Relaxed surfaces of La12Ni5Bi (Immm)

Miller indices refer to the conventional cell with roughly a = 9.7 Å, b = 10.1 Å, c = 10.7 Å. A slab's termination, or an adsorbate's site, needn't be the most stable one. Unless it was free, the lattice is the bulk crystal's, which may come from another functional.

A (100) slab (3 Bi, 36 La and 15 Ni atoms), relaxed in r2SCAN:
54
Lattice="10.1489 0 0 0 10.6809 0 0 0 29.1078" pbc="T T F"
La 0 3.547 7.92
La 0 7.134 7.92
La 1.864 0 8.055
La 8.285 0 8.055
La 3.28 3.34 9.528
La 6.869 3.34 9.528
La 3.28 7.341 9.528
La 6.869 7.341 9.528
Bi 5.074 0 9.636
Ni 0 1.338 9.567
Ni 0 9.343 9.567
Ni 1.365 5.34 9.777
Ni 8.784 5.34 9.777
Ni 5.074 5.34 10.53
La 1.802 0 11.547
La 8.347 0 11.547
La 0 3.474 11.451
La 0 7.206 11.451
La 5.074 1.935 12.691
La 3.223 5.34 12.681
La 6.926 5.34 12.681
La 5.074 8.746 12.691
Ni 0 0 14.554
Ni 3.776 0 14.554
Ni 6.373 0 14.554
La 1.923 2.022 14.554
La 8.226 2.022 14.554
Ni 5.074 4.014 14.554
Bi 0 5.34 14.554
Ni 5.074 6.667 14.554
La 1.923 8.659 14.554
La 8.226 8.659 14.554
La 5.074 1.935 16.416
La 3.223 5.34 16.427
La 6.926 5.34 16.427
La 5.074 8.746 16.416
La 1.802 0 17.561
La 8.347 0 17.561
La 0 3.474 17.657
La 0 7.206 17.657
Ni 5.074 5.34 18.578
Ni 1.365 5.34 19.331
Ni 8.784 5.34 19.331
Bi 5.074 0 19.472
Ni 0 1.338 19.54
Ni 0 9.343 19.54
La 3.28 3.34 19.58
La 6.869 3.34 19.58
La 3.28 7.341 19.58
La 6.869 7.341 19.58
La 1.864 0 21.052
La 8.285 0 21.052
La 0 3.547 21.188
La 0 7.134 21.188

A (110) slab (2 Bi, 24 La and 10 Ni atoms), relaxed in r2SCAN with the first 14 atoms held:
36
Lattice="8.8326 0 0 -2.3747 8.5074 0 0 0 29.699" pbc="T T F"
Ni 5.149 2.796 12.261
La -0.793 2.948 12.632
La 3.405 8.479 12.632
La 2.849 1.968 13.539
La 5.329 5.234 13.539
La 0.305 6.473 13.925
Bi 8.606 0.172 14.849
Ni 3.002 4.426 14.849
La 5.699 2.379 15.774
La 0.675 3.618 16.16
La 3.155 6.884 16.16
La 2.598 0.373 17.067
La 6.797 5.904 17.067
Ni 0.855 6.056 17.438
La 0.36 6.431 8.876
Ni -1.806 8.076 8.898
La 0.066 2.415 9.116
La 4.15 7.795 9.116
La 3.721 1.433 9.945
La 6.078 4.538 9.945
Ni 6.716 1.607 10.489
Ni -0.508 5.379 11.364
Ni 1.14 7.551 11.364
La -1.776 8.053 11.409
La 2.418 4.869 11.511
La 3.619 3.958 18.104
La 7.756 0.817 18.267
Ni 4.859 1.295 18.398
Ni 6.517 3.479 18.398
Ni -0.885 7.377 19.195
La 0.004 4.48 19.754
La 2.144 7.299 19.754
La 1.886 1.28 20.524
La 5.732 6.347 20.524
La 5.667 2.403 20.76
Bi 3.033 4.403 21.44

A (011) slab (4 Bi, 48 La and 20 Ni atoms), relaxed in r2SCAN with the first 30 atoms held:
72
Lattice="8.8326 0 0 -1.9207 16.2569 0 0 0 30.3545" pbc="T T F"
Ni 1.115 0.737 12.411
Ni 4.571 8.866 12.411
La 7.084 1.075 12.805
La 3.761 6.099 12.805
La 1.708 9.203 12.805
La -1.616 14.227 12.805
La 3.405 0.096 13.89
La 1.421 3.096 13.89
La 6.861 8.224 13.89
La 4.877 11.225 13.89
Ni 4.311 2.852 14.207
Ni -1.065 10.98 14.207
La 6.611 4.373 14.282
La 1.234 12.501 14.282
Bi 0.854 6.408 15.177
Bi 4.31 14.536 15.177
La 0.474 0.314 16.072
Ni 2.774 1.835 16.147
La 3.93 8.442 16.072
Ni 6.23 9.963 16.147
La 5.665 1.59 16.464
La 3.68 4.591 16.464
La 0.288 9.719 16.464
La 7.136 12.719 16.464
La 0.001 3.612 17.55
La 6.78 6.716 17.55
La 3.457 11.74 17.55
La 1.403 14.845 17.55
Ni 5.971 3.949 17.943
Ni 0.594 12.078 17.943
Bi 3.303 2.178 8.317
La 6.302 4.161 8.638
La 0.997 12.335 8.7
La 2.527 5.378 9.017
La 5.947 0.223 9.07
La 0.553 8.434 9.184
La 6.058 13.502 9.205
Ni -0.446 5.606 9.35
Ni 3.123 13.655 9.346
La 0.313 2.466 10.179
La 3.676 10.582 10.218
La 0.471 15.596 10.161
La 5.813 7.298 10.253
Ni 2.678 7.659 10.682
Ni 6.217 15.75 10.712
Ni 6.618 4.434 11.321
Ni 1.29 12.418 11.351
La 4.186 2.781 11.543
La -1.205 10.88 11.512
La 0.146 5.923 11.764
La 3.573 14.047 11.782
La 1.591 6.897 18.573
La 5.019 15.02 18.59
La 2.899 1.905 18.811
La 6.37 10.063 18.842
Ni 0.467 0.252 19.033
Ni 3.874 8.526 19.004
Ni 7.78 5.194 19.642
Ni 2.487 13.284 19.673
La 1.488 10.362 20.137
La -0.648 13.645 20.101
La 6.772 2.221 20.175
La 4.694 5.347 20.194
Ni 2.041 7.289 21.008
Ni 5.611 15.337 21.005
La 7.939 7.442 21.15
La 4.612 12.51 21.17
La 1.139 4.464 21.284
La 2.637 15.566 21.337
La 0.783 0.526 21.716
La 4.168 8.608 21.654
Bi 3.783 2.509 22.038

A (101) slab (2 Bi, 24 La and 10 Ni atoms), relaxed in r2SCAN with the first 13 atoms held:
36
Lattice="8.8326 0 0 3.002 8.3068 0 0 0 29.1456" pbc="T T F"
La 5.224 1.355 12.802
La 3.05 4.452 12.802
La 8.073 3.465 13.645
La 6.003 6.415 13.645
La 11.157 7.831 14.008
Ni 8.866 6.223 14.126
Bi 2.148 1.507 15.019
Ni 7.264 5.099 15.912
La 4.973 3.491 16.031
La 10.127 4.907 16.394
La 8.056 7.856 16.394
La 7.904 1.66 17.237
La 4.247 6.87 17.237
Bi 8.526 5.984 8.189
La 11.255 7.9 8.807
Ni 1.818 1.276 9.037
La 4.581 0.915 9.2
La 2.418 3.997 9.2
La 7.572 3.074 9.854
La 5.464 6.077 9.854
Ni 5.287 3.711 11.255
Ni 7.466 0.704 11.39
Ni 3.2 6.782 11.39
La 9.128 6.407 11.455
La 1.498 1.052 11.564
La 2.705 1.899 18.503
Ni 5.573 2.246 18.527
Ni 4.007 4.478 18.527
La 7.03 4.934 18.63
Ni 11.497 8.07 19.371
La 5.623 0.071 20.092
La 1.978 5.264 20.092
La 8.595 2.066 20.847
La 4.864 7.381 20.847
Ni 2.637 1.851 21.054
La 4.873 3.421 21.191
